Relaxed structures: P4/mmm TiAl(110) on Fm-3m Li3Sb(100)

5 cells of TiAl(110) on 4 of Li3Sb(100), with [2-21] along [011]; the film is strained by +4.0% and +1.6% in the plane and −2.6% along its normal. The learned potential PET-MAD placed the film on the substrate, for up to three pairs of terminations. DFT then relaxed up to 6 Å on each side of the interface, with the rest of the substrate held and the rest of the film rigid, and the same atoms of each slab alone.

The interface (30 Al, 84 Li, 28 Sb and 30 Ti atoms), relaxed in r2SCAN+rVV10:
172
Lattice="9.2287 0 0 0 9.2287 0 0 0 48" pbc="T T F"
Li 0.005 2.277 7.18
Li 4.619 2.277 7.18
Li 0.005 6.891 7.18
Li 4.619 6.891 7.18
Sb 2.309 2.324 8.561
Sb 6.924 2.324 8.561
Sb 2.309 6.938 8.561
Sb 6.924 6.938 8.561
Li 0.004 4.6 8.868
Li 4.619 4.6 8.868
Li 0.004 9.214 8.868
Li 4.619 9.214 8.868
Li 2.311 0.008 10.216
Li 6.925 0.008 10.216
Li 2.311 4.622 10.216
Li 6.925 4.622 10.216
Li 0.002 2.304 10.255
Li 4.616 2.304 10.255
Li 0.002 6.919 10.255
Li 4.616 6.919 10.255
Li 2.309 2.307 11.836
Li 6.923 2.307 11.836
Li 2.309 6.921 11.836
Li 6.923 6.921 11.836
Sb 4.612 0 11.86
Sb 9.226 0 11.86
Sb 4.612 4.614 11.86
Sb 9.226 4.614 11.86
Li 2.307 0 13.445
Li 6.921 0 13.445
Li 0 2.307 13.445
Li 4.614 2.307 13.445
Li 2.307 4.614 13.445
Li 6.921 4.614 13.445
Li 0 6.921 13.445
Li 4.614 6.921 13.445
Li 0 0 15.077
Li 4.614 0 15.077
Sb 2.307 2.307 15.077
Sb 6.921 2.307 15.077
Li 0 4.614 15.077
Li 4.614 4.614 15.077
Sb 2.307 6.921 15.077
Sb 6.921 6.921 15.077
Li 2.307 0 16.708
Li 6.921 0 16.708
Li 0 2.307 16.708
Li 4.614 2.307 16.708
Li 2.307 4.614 16.708
Li 6.921 4.614 16.708
Li 0 6.921 16.708
Li 4.614 6.921 16.708
Sb 0 0 18.34
Sb 4.614 0 18.34
Li 2.307 2.307 18.34
Li 6.921 2.307 18.34
Sb 0 4.614 18.34
Sb 4.614 4.614 18.34
Li 2.307 6.921 18.34
Li 6.921 6.921 18.34
Li 2.307 0 19.971
Li 6.921 0 19.971
Li 0 2.307 19.971
Li 4.614 2.307 19.971
Li 2.307 4.614 19.971
Li 6.921 4.614 19.971
Li 0 6.921 19.971
Li 4.614 6.921 19.971
Li 0 0 21.602
Li 4.614 0 21.602
Sb 2.307 2.307 21.602
Sb 6.921 2.307 21.602
Li 0 4.614 21.602
Li 4.614 4.614 21.602
Sb 2.307 6.921 21.602
Sb 6.921 6.921 21.602
Li 2.307 0 23.234
Li 6.921 0 23.234
Li 0 2.307 23.234
Li 4.614 2.307 23.234
Li 2.307 4.614 23.234
Li 6.921 4.614 23.234
Li 0 6.921 23.234
Li 4.614 6.921 23.234
Li 2.318 2.361 24.713
Li 6.931 2.368 24.722
Li 7.023 6.796 24.723
Sb 4.639 0.082 24.841
Sb 4.668 4.632 24.826
Sb 9.183 4.538 24.899
Sb 9.194 9.223 24.858
Li 2.179 6.94 24.969
Li 2.408 0.136 26.438
Li 6.818 9.124 26.415
Li 2.472 4.586 26.507
Li 4.687 7.047 26.483
Li 0.115 2.33 26.598
Li 4.567 2.373 26.593
Li 6.59 4.618 26.843
Li 9.164 6.344 26.863
Li 9.216 8.864 27.518
Sb 2.377 7.013 27.892
Sb 7.098 7.094 28.72
Li 4.501 5.905 29.142
Li 3.755 8.888 29.105
Li 6.502 0.639 29.233
Li 2.626 2.351 29.169
Sb 5.301 3.171 29.171
Sb 9.185 1.63 29.273
Li 8.029 4.229 29.285
Li 1.563 4.976 29.265
Li 0.595 7.803 29.57
Al 1.788 0.533 31.293
Ti 4.477 1.416 31.345
Al 3.465 4.199 31.291
Ti 6.237 5.136 31.265
Ti 2.635 6.959 31.256
Al 5.344 7.951 31.291
Ti 8.156 8.883 31.316
Al 7.223 2.389 31.374
Ti 0.779 3.315 31.391
Al 9.101 5.976 31.377
Ti 6.327 0.529 33.234
Al 9.095 1.444 33.225
Al 5.362 3.304 33.206
Al 1.691 5.154 33.234
Ti 4.464 6.044 33.2
Al 7.223 6.984 33.164
Ti 0.777 7.928 33.198
Al 3.553 8.808 33.22
Ti 2.628 2.36 33.266
Ti 8.112 4.214 33.252
Al 1.696 0.516 35.144
Al 7.23 2.371 35.135
Al 3.545 4.219 35.147
Al 9.074 6.069 35.122
Al 5.388 7.903 35.126
Ti 8.159 8.823 35.141
Ti 4.473 1.448 35.163
Ti 0.768 3.292 35.163
Ti 6.299 5.146 35.151
Ti 2.617 6.982 35.16
Ti 6.309 0.526 37.057
Al 9.078 1.446 37.057
Ti 2.618 2.372 37.057
Al 5.386 3.291 37.057
Ti 8.155 4.217 37.057
Al 1.695 5.137 37.057
Ti 4.464 6.063 37.057
Al 7.232 6.983 37.057
Ti 0.772 7.909 37.057
Al 3.541 8.829 37.057
Al 1.696 0.522 39.011
Ti 4.462 1.446 38.96
Al 7.233 2.368 39.011
Ti 0.771 3.292 38.96
Al 3.541 4.214 39.011
Ti 6.308 5.137 38.96
Al 9.079 6.059 39.011
Ti 2.616 6.983 38.96
Al 5.387 7.905 39.011
Ti 8.154 8.829 38.96
Ti 6.307 0.521 40.874
Al 9.079 1.442 40.896
Ti 2.616 2.366 40.874
Al 5.388 3.288 40.896
Ti 8.153 4.212 40.874
Al 1.696 5.134 40.896
Ti 4.461 6.058 40.874
Al 7.234 6.979 40.896
Ti 0.77 7.904 40.874
Al 3.542 8.825 40.896

The strained slab of P4/mmm TiAl(110) alone (30 Al and 30 Ti atoms), relaxed in r2SCAN+rVV10:
60
Lattice="9.2287 0 0 0 9.2287 0 0 0 23.04" pbc="T T F"
Al 1.707 0.54 6.739
Al 7.244 2.386 6.739
Al 3.553 4.232 6.738
Al 9.09 6.078 6.739
Al 5.399 7.923 6.739
Ti 4.474 1.464 6.761
Ti 0.784 3.309 6.761
Ti 6.321 5.155 6.761
Ti 2.629 7.001 6.761
Ti 8.167 8.846 6.761
Al 9.091 1.463 8.596
Al 5.4 3.309 8.596
Al 1.708 5.154 8.596
Al 7.246 7 8.597
Al 3.554 8.846 8.597
Ti 6.324 0.54 8.661
Ti 2.632 2.386 8.661
Ti 8.169 4.231 8.661
Ti 4.478 6.077 8.661
Ti 0.786 7.922 8.662
Al 1.71 0.539 10.557
Ti 4.479 1.462 10.571
Al 7.247 2.385 10.557
Ti 0.787 3.308 10.571
Al 3.556 4.231 10.557
Ti 6.324 5.154 10.571
Al 9.093 6.076 10.557
Ti 2.633 7 10.571
Al 5.402 7.922 10.557
Ti 8.171 8.845 10.571
Ti 6.325 0.54 12.47
Al 9.094 1.46 12.47
Ti 2.634 2.386 12.47
Al 5.402 3.306 12.47
Ti 8.171 4.232 12.47
Al 1.71 5.152 12.47
Ti 4.479 6.078 12.47
Al 7.248 6.997 12.47
Ti 0.788 7.923 12.47
Al 3.556 8.843 12.47
Al 1.711 0.537 14.424
Ti 4.478 1.46 14.374
Al 7.248 2.382 14.424
Ti 0.786 3.306 14.374
Al 3.557 4.228 14.424
Ti 6.324 5.152 14.374
Al 9.094 6.074 14.424
Ti 2.632 6.997 14.374
Al 5.403 7.92 14.424
Ti 8.169 8.843 14.374
Ti 6.323 0.535 16.288
Al 9.095 1.457 16.309
Ti 2.631 2.381 16.288
Al 5.404 3.303 16.309
Ti 8.169 4.227 16.288
Al 1.712 5.148 16.309
Ti 4.477 6.073 16.288
Al 7.249 6.994 16.309
Ti 0.786 7.918 16.288
Al 3.558 8.84 16.309
